Relaxed crystal structures

CaTm2Se4 (P2/m), relaxed in r2SCAN+rVV10:
{"group": "P2/m", "cell": {"a": 6.91, "b": 4.057, "c": 7.115, "beta": 107.92}, "sites": [["Ca", "1a", 0, 0, 0], ["Tm", "1f", 0, 0.5, 0.5], ["Tm", "1g", 0.5, 0, 0.5], ["Se", "2m", 0.242, 0, 0.7313], ["Se", "2n", 0.26, 0.5, 0.2601]]}

PbLu2Se4 (P2/m), relaxed in r2SCAN+rVV10:
{"group": "P2/m", "cell": {"a": 6.921, "b": 4.06, "c": 7.402, "beta": 107.22}, "sites": [["Pb", "1a", 0, 0, 0], ["Lu", "1f", 0, 0.5, 0.5], ["Lu", "1g", 0.5, 0, 0.5], ["Se", "2m", 0.2393, 0, 0.7197], ["Se", "2n", 0.2655, 0.5, 0.2729]]}

Lu2HgSe4 (P2/m), relaxed in r2SCAN+rVV10:
{"group": "P2/m", "cell": {"a": 7.043, "b": 4.037, "c": 6.876, "beta": 99.64}, "sites": [["Hg", "1a", 0, 0, 0], ["Lu", "1f", 0, 0.5, 0.5], ["Lu", "1g", 0.5, 0, 0.5], ["Se", "2m", 0.2045, 0, 0.7342], ["Se", "2n", 0.2933, 0.5, 0.2778]]}

Au2WSe4 (I-42m), relaxed in r2SCAN+rVV10:
{"group": "I-42m", "cell": {"a": 5.833, "c": 10.645}, "sites": [["W", "2a", 0, 0, 0], ["Au", "4c", 0, 0.5, 0], ["Se", "8i", 0.2242, 0.2242, 0.143]]}

HgW2Se4 (Pmm2), relaxed in r2SCAN+rVV10:
{"group": "Pmm2", "cell": {"a": 3.296, "b": 9.386, "c": 5.714}, "sites": [["Hg", "1a", 0, 0, 0], ["W", "1b", 0, 0.5, -0.0089], ["W", "1d", 0.5, 0.5, 0.4898], ["Se", "2g", 0, 0.3219, 0.3242], ["Se", "2h", 0.5, 0.3226, 0.8232]]}

BaIr2Se4 (P2/m), relaxed in r2SCAN+rVV10:
{"group": "P2/m", "cell": {"a": 6.557, "b": 3.895, "c": 7.217, "beta": 108.51}, "sites": [["Ba", "1a", 0, 0, 0], ["Ir", "1f", 0, 0.5, 0.5], ["Ir", "1g", 0.5, 0, 0.5], ["Se", "2m", 0.232, 0, 0.68], ["Se", "2n", 0.2801, 0.5, 0.329]]}

PbLu2Se4 (C2/m), relaxed in r2SCAN+rVV10:
{"group": "C2/m", "cell": {"a": 14.3, "b": 4.065, "c": 6.961, "beta": 99.42}, "sites": [["Pb", "2a", 0, 0, 0], ["Lu", "4i", 0.2515, 0, 0.7436], ["Se", "4i", 0.1389, 0, 0.378], ["Se", "4i", 0.6385, 0, 0.8801]]}

PbLu2Se4 (Cmmm), relaxed in r2SCAN+rVV10:
{"group": "Cmmm", "cell": {"a": 11.071, "b": 8.123, "c": 4.109}, "sites": [["Pb", "2a", 0, 0, 0], ["Lu", "4f", 0.25, 0.25, 0.5], ["Se", "4g", 0.2684, 0, 0], ["Se", "4j", 0, 0.2663, 0.5]]}

PbLu2Se4 (I-4m2), relaxed in r2SCAN+rVV10:
{"group": "I-4m2", "cell": {"a": 5.769, "c": 11.591}, "sites": [["Pb", "2a", 0, 0, 0], ["Lu", "2b", 0, 0, 0.5], ["Lu", "2c", 0, 0.5, 0.25], ["Se", "4e", 0, 0, 0.2642], ["Se", "4f", 0, 0.5, 0.0094]]}
